Relaxed point defects in SrPH (Pnma)

Each is one defect in a periodic cell, named by the atoms that it adds and removes. Nearby atoms may have rearranged, and its site needn't be the most stable one. Unless it was free, the lattice is the bulk crystal's, which may come from another functional.

One Sr vacancy (H16P16Sr15, charge -2), loosely relaxed in r2SCAN:
47
Lattice="-8.5225 0 6.3131 8.5225 0 6.3131 0 9.3819 6.3131" pbc="T T T"
H -1.942 1.153 4.044
P 1.096 1.183 4.68
P -3.136 1.186 4.839
P 5.268 1.184 4.846
Sr -0.989 3.502 4.85
H 2.217 1.169 5.583
H -2.207 3.522 7.256
H -2.357 8.028 7.339
H 6.172 3.703 7.352
P -5.238 3.572 7.723
Sr 1.063 1.183 7.796
P 3.248 3.534 7.752
Sr 1.063 5.949 7.775
Sr -3.272 1.188 7.99
Sr 5.416 1.184 7.987
P 7.429 3.546 8.032
P -1.109 8.162 8.038
H 2.068 8.796 8.029
H -6.444 2.893 8.068
P -1.012 3.515 8.051
Sr -3.219 5.814 8.079
Sr 5.311 5.915 8.063
H 2.003 3.552 8.467
H -2.035 1.175 10.401
H -2.004 5.822 10.434
H 6.523 5.908 10.448
P 1.094 1.178 10.82
Sr -5.351 3.483 10.846
Sr 3.162 8.238 10.846
Sr 3.237 3.448 10.923
P 1.037 5.846 10.917
P -7.49 5.908 10.929
Sr -5.277 8.272 10.918
P -3.212 5.868 11.212
P 5.31 5.881 11.217
Sr -0.999 8.203 11.183
Sr -1.026 3.438 11.268
Sr 7.495 8.288 11.27
H -6.248 5.881 11.648
H 2.272 5.852 11.649
H 1.723 1.21 12.102
H -2.211 8.242 13.585
P -5.22 8.145 14.046
Sr 1.058 5.801 14.083
P 3.257 8.179 14.063
P -1.013 8.209 14.375
H 2 8.195 14.759

One P vacancy (H16P15Sr16, charge +1), loosely relaxed in r2SCAN:
47
Lattice="-8.5225 0 6.3131 8.5225 0 6.3131 0 9.3819 6.3131" pbc="T T T"
H -1.954 1.178 4.14
P -3.169 1.186 4.911
H 1.334 1.174 4.879
P 5.335 1.184 4.925
Sr -1.102 3.572 4.896
H -2.235 3.51 7.309
H 6.312 3.475 7.345
H -2.218 8.246 7.329
Sr -7.469 1.178 7.631
Sr 1.115 1.17 7.685
P 3.246 3.508 7.746
Sr 1.057 5.871 7.745
P -5.305 3.465 7.775
P -0.983 3.49 8.014
Sr -3.204 5.857 8.046
Sr 5.335 5.873 8.03
Sr -3.171 1.184 8.058
Sr 5.354 1.18 8.079
P 7.548 3.521 8.075
P -0.987 8.186 8.066
H -6.534 3.528 8.519
H 2.031 3.516 8.513
H 2.002 8.203 8.549
H -1.997 1.192 10.436
H -2.01 5.817 10.427
H 6.501 5.9 10.418
P 1.063 1.18 10.865
Sr -5.301 3.442 10.927
Sr 3.223 3.53 10.913
P -7.459 5.817 10.904
P 1.065 5.939 10.9
Sr -5.296 8.18 10.911
Sr 3.247 8.283 10.95
Sr -1.01 3.519 11.216
P -3.221 5.843 11.2
P 5.295 5.888 11.199
Sr -1.128 8.151 11.207
Sr 7.51 8.198 11.199
H 2.306 1.171 11.585
H -6.253 5.813 11.685
H 2.275 5.932 11.674
H -2.253 8.223 13.628
Sr 1.069 5.873 14.063
P -5.299 8.242 14.102
P 3.251 8.202 14.064
P -0.997 8.216 14.326
H 2.035 8.212 14.829

One H vacancy (H15P16Sr16, charge -1), relaxed in r2SCAN:
47
Lattice="-8.5225 0 6.3131 8.5225 0 6.3131 0 9.3819 6.3131" pbc="T T T"
H -2.015 1.172 4.185
P 1.062 1.177 4.589
Sr -0.999 3.42 4.846
P -3.273 1.18 4.884
P 5.332 1.18 4.871
H -2.222 3.526 7.233
H 6.25 3.599 7.213
H -2.273 8.141 7.221
Sr 1.106 1.177 7.634
P -5.312 3.508 7.746
Sr 1.054 5.872 7.731
Sr -7.518 1.179 7.834
P 3.242 3.541 7.77
Sr -3.208 1.177 8.041
Sr 5.325 1.181 8.046
P -1.03 3.498 8.034
P 7.442 3.53 8.012
P -1.076 8.181 8.015
Sr -3.212 5.836 8.072
Sr 5.311 5.903 8.072
H -6.511 3.511 8.538
H 2.012 3.5 8.511
H 2.013 8.214 8.532
H -1.945 1.172 10.47
H 6.514 5.824 10.479
H -2.001 5.92 10.49
P 1.032 1.184 10.892
Sr -5.359 3.396 10.928
Sr 3.201 3.516 10.911
P -7.496 5.863 10.896
P 1.026 5.883 10.897
Sr -5.322 8.203 10.909
Sr 3.163 8.321 10.932
Sr -1.054 3.523 11.186
P -3.24 5.863 11.216
P 5.281 5.885 11.214
Sr 7.47 8.196 11.19
Sr -1.001 8.3 11.157
H -6.252 5.825 11.61
H 2.269 5.9 11.614
H 2.229 1.173 11.686
H -2.219 8.197 13.547
Sr 1.052 5.866 14.046
P -5.311 8.202 14.055
P 3.245 8.171 14.085
P -1.028 8.213 14.348
H 2.013 8.225 14.82

One interstitial Sr atom (H16P16Sr17, charge +2), loosely relaxed in r2SCAN:
49
Lattice="-8.5225 0 6.3131 8.5225 0 6.3131 0 9.3819 6.3131" pbc="T T T"
Sr 0.637 1.169 1.755
H -1.899 1.181 3.998
P 1.025 1.178 4.709
P -3.024 1.193 4.878
P 5.364 1.181 5.044
Sr -1.022 3.566 4.983
H 2.282 1.172 5.399
H 2.195 5.677 5.465
Sr -5.31 1.144 6.268
H 6.215 3.492 7.305
H -2.313 8.247 7.303
H -2.224 3.546 7.359
Sr 1.031 1.175 7.774
P -5.248 3.544 7.813
P 3.188 3.53 7.761
Sr 1.026 5.927 7.786
Sr 5.179 1.178 8.091
P 7.397 3.538 8.114
P -0.996 3.561 8.107
Sr -3.184 5.856 8.055
Sr 5.335 5.874 8.054
P -1.137 8.17 8.118
Sr -2.801 1.182 8.409
H 1.914 3.556 8.428
H -6.497 3.399 8.508
H 2.024 8.287 8.534
H 2.213 1.122 10.266
H 6.502 5.848 10.406
H -2.009 5.856 10.416
Sr 3.216 3.875 10.747
H -1.823 1.166 10.825
Sr -5.308 7.825 10.76
P 0.934 1.175 10.94
Sr -5.274 3.463 10.941
P -7.481 5.804 10.931
P 1.035 5.929 10.938
Sr 3.247 8.243 10.954
P -3.183 5.802 11.237
P 5.336 5.928 11.236
Sr -1.019 3.586 11.264
Sr -1.037 8.15 11.297
Sr 7.497 8.122 11.254
H 2.201 6.025 11.773
H -2.245 8.199 13.689
Sr 1.026 5.811 14.099
P -5.259 8.156 14.133
P 3.187 8.174 14.087
P -1.005 8.149 14.416
H 1.916 8.17 14.758

One interstitial P atom (H16P17Sr16, charge +1), loosely relaxed in r2SCAN:
49
Lattice="-8.5225 0 6.3131 8.5225 0 6.3131 0 9.3819 6.3131" pbc="T T T"
H -2.019 1.234 4.011
P -3.242 1.246 4.763
P 1.209 1.419 4.783
Sr -1.053 3.574 4.793
P 2.844 1.753 6.226
H 6.231 3.54 7.123
H -2.333 3.532 7.192
P 2.987 3.532 7.496
P -5.325 3.574 7.553
Sr 0.964 5.95 7.618
Sr -7.495 1.241 7.736
Sr 0.645 1.134 7.946
Sr -3.288 1.21 7.941
Sr 5.324 1.206 7.906
P -1.108 3.589 7.935
Sr -3.114 5.872 7.933
P 7.397 3.527 7.961
Sr 5.273 5.881 7.953
P -1.042 8.252 7.983
H 1.868 3.458 8.425
H -6.518 3.56 8.358
H 1.949 8.222 8.479
H -1.88 1.091 10.161
H 6.483 5.939 10.373
H -1.933 5.982 10.409
Sr -5.201 3.738 10.558
Sr 3.171 3.546 10.807
P -7.498 5.964 10.76
P 1.045 5.951 10.771
Sr 3.259 8.32 10.818
P 1.054 1.217 10.938
P -3.082 1.272 10.999
Sr -5.311 8.264 10.953
Sr -1.035 3.546 11.099
P 5.245 5.906 11.101
P -3.184 5.985 11.107
Sr -1.022 8.326 11.139
Sr 7.448 8.262 11.139
H 2.266 5.941 11.526
H 2.302 1.223 11.641
H -6.317 5.886 11.576
H -2.342 8.227 13.49
H 3.073 9.28 13.473
H 6.249 8.289 13.559
Sr 0.929 5.811 13.902
P -5.348 8.229 14.043
P 3.184 7.957 14.13
P -1.143 8.101 14.265
H 1.972 8.144 14.866

One interstitial P atom (H16P17Sr16, charge +3), loosely relaxed in r2SCAN:
49
Lattice="-8.5225 0 6.3131 8.5225 0 6.3131 0 9.3819 6.3131" pbc="T T T"
H -1.916 1.197 4.226
P 1.323 1.412 4.698
P -3.189 1.218 4.894
Sr -1.035 3.574 4.853
P 5.054 1.308 5.007
P 3.101 1.579 5.906
H -2.192 3.381 7.2
H 6.243 3.445 7.228
P 3.294 3.371 7.302
H -2.293 8.191 7.308
P -5.283 3.5 7.575
Sr -7.464 1.185 7.73
Sr 0.963 5.877 7.683
Sr 0.839 1.028 7.842
H 1.941 3.314 7.778
Sr -3.076 5.754 7.931
Sr -3.272 1.131 7.968
P 7.438 3.456 8.025
Sr 5.338 5.855 7.952
P -1.023 8.207 7.988
P -1.044 3.425 8.062
Sr 5.434 1.11 8.203
H -6.534 3.489 8.285
H 1.92 8.18 8.448
H -1.977 5.992 10.299
H -3.315 2.411 10.397
H 6.499 5.949 10.36
Sr -5.419 3.981 10.53
Sr 3.202 3.493 10.828
P 1.052 5.851 10.821
P -7.577 6.015 10.84
Sr 3.148 8.063 10.795
P 1.029 1.217 10.859
Sr -5.288 8.269 11.017
P -3.151 5.936 11.119
P 5.286 5.876 11.123
Sr -1.005 3.58 11.19
Sr -1.021 8.211 11.167
Sr 7.454 8.255 11.167
H 2.233 5.791 11.637
H 2.185 1.214 11.709
H -6.397 6.03 11.663
H 3.162 9.089 13.42
H -2.292 8.211 13.485
Sr 0.908 5.789 13.962
P -5.338 8.148 14.081
P 3.231 7.878 14.217
P -1.134 8.146 14.331
H 2.009 8.108 14.925

One interstitial P atom (H16P17Sr16, charge +5), loosely relaxed in r2SCAN:
49
Lattice="-8.5225 0 6.3131 8.5225 0 6.3131 0 9.3819 6.3131" pbc="T T T"
Sr 0.562 1.106 1.237
P 3.096 1.214 3.208
H -1.921 1.131 3.923
P 1.396 1.234 4.432
P 4.783 1.26 4.669
Sr -1.002 3.497 4.742
P -3.086 1.148 4.761
H 3.25 2.629 6.955
H -2.116 3.605 7.113
H 6.16 3.693 7.099
Sr -2.786 1.139 7.675
Sr 1.128 1.057 7.782
Sr 0.789 5.942 7.779
P 7.309 3.498 7.941
P 3.193 3.665 7.942
P -1.256 8.175 7.909
H -6.617 3.209 8.013
P -0.964 3.46 7.965
Sr 5.214 1.089 8.072
H 1.773 3.561 8.055
Sr -3.234 5.79 8.095
Sr 5.418 5.969 8.096
P -5.204 3.045 8.153
H 2.148 8.115 8.866
H -2.547 1.328 10.172
H -1.99 5.93 10.457
P 0.976 1.193 10.845
H 6.637 5.803 10.785
P 1.13 5.74 10.89
Sr -5.265 8.287 10.903
Sr 3.27 3.354 11.026
P -7.543 5.989 10.982
Sr -1.036 3.584 11.107
Sr -5.386 3.971 11.113
Sr -0.974 8.157 11.062
Sr 7.422 8.206 11.073
P 5.266 5.776 11.195
P -3.185 5.957 11.248
Sr 3.205 7.902 11.24
H 2.057 1.095 11.794
H 2.257 5.656 11.781
H -6.381 6.163 11.818
H 6.08 8.032 13.428
H -2.142 8.122 13.41
Sr 0.929 5.848 14.116
P 3.167 8.09 14.205
P -0.972 8.195 14.244
P -5.374 8.81 14.425
H 1.953 8.097 14.97

One interstitial P atom (H16P17Sr16, charge -1), loosely relaxed in r2SCAN:
49
Lattice="-8.5225 0 6.3131 8.5225 0 6.3131 0 9.3819 6.3131" pbc="T T T"
H -2.062 1.217 4.134
P 2.745 1.258 4.168
P 0.617 1.206 4.537
P -3.275 1.217 4.901
Sr -1.131 3.563 4.871
H 3.187 0.782 5.467
H 6.267 3.663 7.16
H -2.275 8.137 7.171
H -2.286 3.456 7.286
Sr 1.075 1.212 7.59
P -5.361 3.61 7.707
Sr 0.988 5.882 7.742
Sr -7.529 1.173 7.766
P 3.182 3.549 7.761
Sr 5.303 1.213 8.004
P -1.071 3.541 8.045
P 7.419 3.548 8.014
Sr -3.197 5.871 8.027
Sr 5.328 5.898 8.035
P -1.102 8.207 8.001
Sr -3.395 1.198 8.204
H 1.97 3.583 8.528
H 2.009 8.168 8.482
H -6.512 3.553 8.566
H 6.506 5.87 10.44
H -1.932 5.908 10.458
H -1.597 1.222 10.73
P 1.055 1.204 10.898
Sr 3.179 3.485 10.89
P 0.959 5.869 10.883
P -7.567 5.97 10.879
Sr 3.21 7.902 10.899
Sr -5.329 8.29 10.855
Sr -5.274 3.97 11.003
P -2.962 1.237 11.203
Sr -1.021 3.545 11.176
P 5.284 5.808 11.186
P -3.171 5.99 11.183
Sr 7.458 8.249 11.164
Sr -1.157 8.262 11.182
H 2.274 1.184 11.657
H 2.137 5.718 11.694
H -6.442 6.167 11.751
H -2.279 8.31 13.585
P -5.332 8.106 13.979
Sr 1.006 5.892 14.054
P 3.202 8.197 14.051
P -1.057 8.224 14.33
H 1.973 8.235 14.792

One interstitial P atom (H16P17Sr16, charge +2, atomic moments summing to 0.4 μB), loosely relaxed in r2SCAN:
49
Lattice="-8.5225 0 6.3131 8.5225 0 6.3131 0 9.3819 6.3131" pbc="T T T"
H -1.987 1.238 4.048
P -3.22 1.255 4.786
P 1.207 1.42 4.814
Sr -1.084 3.609 4.807
P 2.85 1.703 6.115
H 6.225 3.512 7.147
H -2.302 3.51 7.184
P 3.024 3.45 7.488
P -5.333 3.559 7.566
Sr 0.966 5.973 7.624
Sr -7.492 1.233 7.698
Sr -3.109 5.86 7.931
Sr 5.292 5.887 7.948
Sr 0.644 1.127 7.975
Sr -3.293 1.21 7.965
Sr 5.378 1.181 7.953
P 7.398 3.526 7.976
P -1.099 3.588 7.962
P -1.048 8.252 7.98
H 1.745 3.504 8.154
H -6.543 3.562 8.345
H 1.946 8.222 8.488
H -1.89 1.176 10.223
H -1.937 5.968 10.37
H 6.483 5.952 10.367
Sr -5.184 3.845 10.535
Sr 3.169 3.553 10.812
P 1.059 5.944 10.77
P -7.485 5.956 10.778
Sr 3.271 8.269 10.795
P 1.051 1.22 10.94
P -3.113 1.273 11.047
Sr -5.291 8.274 10.981
Sr -1.046 3.559 11.117
P 5.248 5.907 11.098
P -3.166 6.006 11.104
Sr -1.052 8.281 11.135
Sr 7.447 8.262 11.132
H 2.266 5.928 11.548
H 2.307 1.234 11.63
H -6.311 5.94 11.61
H 3.068 9.204 13.444
H -2.336 8.234 13.484
H 6.249 8.268 13.543
Sr 0.917 5.81 13.903
P -5.353 8.229 14.049
P 3.185 7.949 14.177
P -1.144 8.128 14.273
H 1.962 8.151 14.892

One interstitial P atom (H16P17Sr16, charge +4, atomic moments summing to 0.5 μB), loosely relaxed in r2SCAN:
49
Lattice="-8.5225 0 6.3131 8.5225 0 6.3131 0 9.3819 6.3131" pbc="T T T"
P 3.203 1.429 3.386
H -1.934 1.208 3.991
P 1.436 1.341 4.495
P -3.13 1.149 4.782
P 4.893 1.365 4.811
Sr -1.027 3.518 4.81
H 3.282 2.524 6.964
H -2.2 3.507 7.158
H 6.18 3.571 7.194
Sr -7.712 1.066 7.611
Sr -3.05 1.012 7.734
Sr 1.069 1.04 7.788
Sr 0.874 5.95 7.792
H 1.746 3.528 7.885
P 3.175 3.559 7.944
P -1.163 8.189 7.933
P -1.04 3.403 8.005
P 7.379 3.434 7.981
Sr 5.287 1.065 8.081
Sr -3.201 5.819 8.068
Sr 5.363 5.914 8.085
P -5.278 3.21 8.225
H -6.659 3.431 8.515
H 2 8.243 8.537
H -2.511 1.411 10.216
H -1.943 5.895 10.398
H 6.569 5.805 10.614
Sr -5.283 8.256 10.848
P 0.979 1.194 10.855
P 1.096 5.743 10.923
P -7.59 5.96 10.926
Sr 3.234 3.38 11.049
Sr 3.184 7.951 10.967
Sr -0.979 8.188 11.083
Sr 7.425 8.197 11.107
Sr -1.027 3.569 11.154
Sr -5.336 4.086 11.2
P 5.264 5.803 11.207
P -3.108 6.011 11.226
H 2.11 1.042 11.733
H 2.266 5.737 11.76
H -6.483 6.24 11.801
H -2.169 8.07 13.404
H 6.138 8.098 13.5
P -5.334 8.161 14.043
Sr 0.928 5.873 14.088
P 3.177 8.092 14.057
P -1.035 8.187 14.278
H 1.997 8.095 14.878

One interstitial H atom (H17P16Sr16, charge +1), relaxed in r2SCAN:
49
Lattice="-8.5225 0 6.3131 8.5225 0 6.3131 0 9.3819 6.3131" pbc="T T T"
H -2.091 1.179 4.091
P 1.04 1.181 4.607
P -3.274 1.187 4.906
P 5.345 1.189 4.89
Sr -1.045 3.506 4.875
H 2.272 1.182 5.343
H -2.25 3.505 7.291
H 6.268 3.495 7.285
H -2.26 8.235 7.299
Sr 1.027 1.181 7.634
P -5.312 3.488 7.724
Sr 1.038 5.869 7.726
P 3.216 3.492 7.752
Sr -7.429 1.166 7.904
Sr 5.314 1.18 8.038
P -1.022 3.513 8.034
P 7.515 3.49 7.997
Sr -3.224 5.868 8.019
Sr 5.313 5.873 8.014
P -1.02 8.207 8.024
Sr -3.208 1.182 8.056
H 1.99 3.523 8.5
H -6.516 3.562 8.503
H 2.017 8.151 8.517
H -1.979 1.182 10.41
H 6.515 5.824 10.394
H -2.023 5.932 10.392
P 1.072 1.181 10.816
Sr -5.293 3.516 10.883
Sr 3.267 3.609 10.9
P -7.478 5.871 10.888
P 1.05 5.889 10.883
Sr -5.252 8.118 10.904
Sr 3.236 8.214 10.9
Sr -1.125 3.632 11.171
P -3.221 5.881 11.182
P 5.314 5.876 11.177
Sr 7.417 8.12 11.191
Sr -1.056 8.222 11.197
H -6.282 5.842 11.682
H 2.236 5.898 11.693
H 2.147 1.209 11.763
H 0.046 1.298 11.814
H -2.256 8.223 13.613
P -5.306 8.215 14.044
Sr 1.047 5.872 14.053
P 3.208 8.227 14.078
P -1.027 8.198 14.355
H 1.981 8.207 14.826

One interstitial H atom (H17P16Sr16, charge -1), loosely relaxed in r2SCAN:
49
Lattice="-8.5225 0 6.3131 8.5225 0 6.3131 0 9.3819 6.3131" pbc="T T T"
H -1.832 1.123 3.961
P 1.074 1.164 4.576
P -3.048 1.155 4.789
P 5.268 1.168 4.869
Sr -1.009 3.478 4.855
H 2.302 1.146 5.319
H -5.077 1.173 6.076
H -2.257 3.598 7.191
H 6.306 3.511 7.261
H -2.21 8.187 7.278
Sr -7.285 1.169 7.66
Sr 1.027 1.161 7.723
P 3.232 3.463 7.788
Sr 1.047 5.8 7.752
Sr -3.336 1.162 7.918
P -5.337 3.637 7.864
P 3.207 8.045 7.859
Sr 5.377 1.161 8.021
P -1.091 3.486 8.021
P 7.531 3.498 8.014
P -0.975 8.176 8.014
Sr 5.331 5.813 8.096
Sr -3.214 5.901 8.105
H 2.065 3.483 8.625
H -6.541 3.66 8.643
H 1.99 8.064 8.616
H -2.069 1.156 10.375
H 6.527 5.831 10.531
H -2.008 5.866 10.503
P 0.904 1.166 10.81
Sr -5.295 3.517 10.946
P 1.035 5.826 10.912
P -7.494 5.892 10.919
Sr 3.214 8.165 10.948
Sr 3.258 3.319 11.032
Sr -5.257 8.368 11.033
Sr -1.079 3.493 11.177
P 5.282 5.81 11.247
P -3.242 5.9 11.239
Sr -1.006 8.204 11.185
Sr 7.447 8.211 11.178
H 2.164 1.164 11.587
H 2.283 5.754 11.618
H -6.24 5.935 11.619
H -2.256 8.134 13.53
Sr 1.046 5.915 14.052
P 3.235 8.222 14.095
P -1.078 8.192 14.349
H 2.066 8.221 14.929

Sr in place of one P atom (H16P15Sr17, charge +3), relaxed in r2SCAN:
48
Lattice="-8.5225 0 6.3131 8.5225 0 6.3131 0 9.3819 6.3131" pbc="T T T"
Sr -0.287 1.166 3.707
H -2.681 0.21 3.905
P -2.949 1.206 4.923
P 5.416 1.201 4.915
H 1.697 1.212 5.018
Sr -1.221 4.032 5.079
Sr -7.075 1.196 7.19
H 6.467 3.389 7.509
H -2.29 3.56 7.452
H -2.123 8.42 7.537
Sr 1.113 1.195 7.656
P 3.233 3.552 7.747
P -5.184 3.489 7.756
Sr 1.129 5.9 7.837
Sr 5.2 1.263 7.945
P -0.973 3.527 8.037
Sr -3.091 1.166 8.084
Sr 5.302 5.844 8.102
Sr -3.192 5.934 8.101
P 7.734 3.462 8.178
P -0.858 8.29 8.199
H -6.491 3.456 8.361
H 2.031 8.285 8.524
H 2.046 3.475 8.55
H -1.932 1.217 10.405
H -2.11 5.608 10.423
H 6.401 6.178 10.407
P 1.147 1.202 10.676
Sr -5.27 3.428 10.932
Sr 3.257 3.621 10.876
Sr -5.258 8.13 10.938
P -7.398 5.875 10.969
P 1.116 5.941 10.968
Sr 3.274 8.333 10.976
H 2.51 1.19 11.143
Sr -0.95 3.491 11.222
Sr 7.558 8.274 11.245
P -3.278 5.697 11.259
P 5.252 6.045 11.263
Sr -1.229 7.703 11.481
H -6.241 5.786 11.811
H 2.3 5.956 11.776
H -2.262 8.177 13.815
P 3.273 8.247 14.107
P -5.232 8.258 14.135
Sr 1.183 5.894 14.162
P -0.952 8.181 14.415
H 2.082 8.327 14.903

Sr in place of one H atom (H15P16Sr17, charge +1), loosely relaxed in r2SCAN:
48
Lattice="-8.5225 0 6.3131 8.5225 0 6.3131 0 9.3819 6.3131" pbc="T T T"
H -1.863 1.17 4.517
P 1.001 1.177 4.595
Sr -0.975 3.493 4.894
P -3.234 1.183 4.969
Sr 3.253 1.143 6.187
H -2.313 3.514 7.234
H 6.303 3.548 7.275
H -2.234 8.197 7.302
P -5.335 3.567 7.678
Sr 1.023 5.804 7.703
Sr -7.465 1.181 7.833
P 3.28 3.554 7.755
Sr 0.622 1.181 7.921
Sr -3.356 1.182 8.037
P 7.516 3.566 8.049
Sr -3.195 5.874 8.018
Sr 5.335 5.859 8.007
P -1.004 8.15 8.045
P -1.147 3.555 8.067
H 1.923 8.155 8.349
Sr 5.73 1.181 8.352
H 2.027 3.401 8.443
H -6.596 3.574 8.365
H -1.841 1.192 10.244
H 6.513 5.825 10.392
H -2.015 5.912 10.384
Sr -5.364 3.799 10.666
Sr 3.142 7.911 10.662
Sr 3.23 3.472 10.884
P 1.023 5.815 10.856
P -7.505 5.923 10.86
Sr -5.295 8.24 10.88
P 1.02 1.181 10.96
P -2.978 1.201 11.108
Sr -1.03 3.575 11.229
P 5.318 5.822 11.184
P -3.204 5.926 11.186
Sr -0.981 8.222 11.206
Sr 7.481 8.156 11.237
H 2.277 1.173 11.651
H 2.201 5.715 11.673
H -6.316 5.998 11.663
H -2.314 8.231 13.553
Sr 1.025 5.931 14.024
P -5.332 8.139 13.986
P 3.267 8.137 14.076
P -1.15 8.168 14.388
H 2.018 8.303 14.766

P in place of one Sr atom (H16P17Sr15, charge +1), relaxed in r2SCAN:
48
Lattice="-8.5225 0 6.3131 8.5225 0 6.3131 0 9.3819 6.3131" pbc="T T T"
P 0.174 1.165 1.031
H -2.082 1.149 3.966
P 1.089 1.18 4.726
P -3.206 1.175 4.858
P 5.312 1.176 4.875
Sr -1 3.459 4.941
H -6.29 1.155 5.635
H 2.207 1.179 5.635
H 6.496 3.167 7.196
H -2.245 3.49 7.34
Sr 0.971 1.169 7.784
P 3.185 3.501 7.811
P -5.174 3.618 7.758
Sr 1.134 5.95 7.757
P -0.815 8.687 7.949
Sr -3.307 1.166 8.004
Sr 5.132 1.18 8.041
P 7.725 3.037 7.961
P -1.003 3.604 8.048
Sr -3.288 5.842 8.02
Sr 5.201 5.887 8.019
H -6.452 3.083 8.101
H 2.087 8.72 8.097
H 1.992 3.599 8.606
H -1.989 1.164 10.428
H 6.535 5.817 10.357
H -1.966 5.912 10.39
Sr -5.372 3.455 10.852
P 1.001 5.84 10.911
P -7.512 5.899 10.917
Sr 3.149 8.252 10.852
Sr 3.261 3.543 11.011
Sr -5.26 8.17 10.988
Sr -1.109 3.566 11.109
Sr 7.41 8.138 11.117
P 5.351 5.846 11.176
P -3.166 5.889 11.184
Sr -0.986 8.263 11.278
P 0.86 1.174 11.535
H -6.253 5.81 11.603
H 2.263 5.914 11.592
H 6.476 8.586 13.498
H -2.246 8.205 13.654
Sr 1.141 5.778 14.071
P -5.187 8.111 14.072
P 3.196 8.212 14.121
P -1.005 8.109 14.366
H 2.008 8.112 14.924

P in place of one Sr atom (H16P17Sr15, charge +3), relaxed in r2SCAN:
48
Lattice="-8.5225 0 6.3131 8.5225 0 6.3131 0 9.3819 6.3131" pbc="T T T"
P 0.056 1.184 1.617
H 2.317 1.052 3.27
P 0.957 1.233 3.667
H -2.057 1.158 4.041
P -3.165 1.17 4.951
P 5.225 1.186 4.993
Sr -1.114 3.62 4.985
H -6.532 0.234 6.374
H 6.541 2.943 7.115
H -2.268 3.487 7.506
Sr 0.983 1.18 7.595
P 3.095 3.448 7.78
P -5.072 3.737 7.832
Sr 1.135 5.93 7.811
Sr -3.321 1.192 8.044
H -6.397 3.244 8.008
Sr 5.227 5.815 8.047
Sr -3.244 5.953 8.023
P 7.553 3.112 8.125
P -0.943 3.557 8.051
Sr 5.02 1.173 8.16
P -0.946 8.628 8.169
H 2.045 8.402 8.255
H 1.968 3.599 8.661
H 6.542 5.972 10.342
H -2.163 1.186 10.418
H -1.967 5.797 10.374
Sr -5.31 3.602 10.842
Sr 3.233 8.119 10.883
P 1.021 5.81 10.967
P -7.519 5.963 10.981
Sr -5.188 8.124 11.013
Sr -1.061 3.506 11.121
Sr 3.274 3.522 11.123
Sr 7.461 8.258 11.13
P -3.131 5.838 11.218
P 5.383 5.9 11.193
Sr -1.085 8.125 11.313
H -6.289 5.852 11.715
H 2.248 5.859 11.714
P 1.033 1.253 12.305
H 6.592 8.748 13.437
H -2.262 8.249 13.764
Sr 1.14 5.791 14.133
P -5.16 8.089 14.114
P 3.087 8.285 14.11
P -0.961 8.184 14.366
H 1.953 8.124 14.981

P in place of one Sr atom (H16P17Sr15, charge -1), relaxed in r2SCAN:
48
Lattice="-8.5225 0 6.3131 8.5225 0 6.3131 0 9.3819 6.3131" pbc="T T T"
H -1.103 0.14 0.958
P 0.966 0.372 2.765
H -1.999 1.15 4.035
P 5.189 1.109 4.825
P -3.214 1.173 4.795
P 0.836 1.183 4.76
Sr -1.153 3.542 4.844
H 1.359 0.134 5.644
H 6.205 3.631 7.22
H -2.272 3.532 7.271
P 3.186 3.507 7.74
P -5.216 3.595 7.745
Sr 1.158 5.939 7.732
Sr -3.298 1.145 7.917
Sr 1.019 1.205 7.903
H -6.515 3.02 7.893
H 2.481 8.824 7.904
Sr 5.227 1.227 8.016
P 7.426 3.427 7.962
P -1.045 3.582 8.018
Sr 5.38 5.778 8.043
Sr -3.278 5.866 8.012
P -0.708 8.525 8.233
H 1.981 3.578 8.516
H -2.042 5.634 10.299
H -2.13 1.14 10.353
H 6.525 5.936 10.421
Sr 3.125 8.164 10.696
P 1.076 1.144 10.873
Sr 3.198 3.448 10.95
Sr -5.355 3.489 10.862
P 0.979 5.809 10.892
P -7.523 5.855 10.902
Sr -5.316 8.238 10.862
P -3.198 5.844 11.135
Sr -1.048 3.378 11.213
P 5.326 5.919 11.214
Sr 7.488 8.261 11.182
Sr -1.168 8.151 11.307
H -6.279 5.85 11.62
H 2.208 5.862 11.634
H 1.351 1.35 12.26
P -4.978 7.919 13.86
H -2.283 8.178 13.857
P 3.226 8.198 13.965
Sr 1.049 5.747 14.062
P -0.946 8.189 14.383
H 2.04 8.121 14.774

P in place of one Sr atom (H16P17Sr15, charge -3), relaxed in r2SCAN:
48
Lattice="-8.5225 0 6.3131 8.5225 0 6.3131 0 9.3819 6.3131" pbc="T T T"
P -0.216 2.228 1.814
H -1.914 1.165 3.99
P 1.236 1.109 4.705
Sr -0.911 3.403 4.733
P -3.107 1.162 4.82
P 5.331 1.155 4.847
H 2.244 0.874 5.728
H -6.711 1.004 5.736
H -2.111 3.5 7.194
H -2.36 7.952 7.34
H 5.836 3.673 7.469
P -5.108 3.576 7.729
Sr 1.101 1.161 7.807
P 3.245 3.532 7.78
Sr 1.082 5.878 7.763
Sr -3.192 1.161 7.968
Sr 5.483 1.153 7.986
H -6.404 3.011 7.99
P -0.958 3.45 8.045
P 7.172 3.997 8.02
Sr 5.187 6.023 8.035
P -1.102 8.014 8.025
Sr -3.137 5.737 8.065
H 2.084 8.932 8.142
H 1.964 3.512 8.435
H -1.972 1.132 10.401
H 6.496 5.863 10.366
H -1.963 5.796 10.504
P 1.155 1.132 10.787
Sr -5.308 3.43 10.858
Sr 3.292 3.43 10.917
P 1.06 5.794 10.942
P -7.452 5.872 10.907
Sr 3.216 8.204 10.866
Sr -5.252 8.253 10.891
Sr -0.961 8.217 11.135
P -3.222 5.867 11.193
P 5.33 5.892 11.205
Sr 7.534 8.246 11.266
Sr -0.961 3.36 11.354
H -6.207 5.817 11.617
H 2.309 5.823 11.649
H -2.141 8.196 13.525
P -5.29 8.198 14.033
Sr 1.145 5.723 14.101
P 3.303 8.109 14.059
P -0.97 8.199 14.358
H 2.047 8.187 14.754
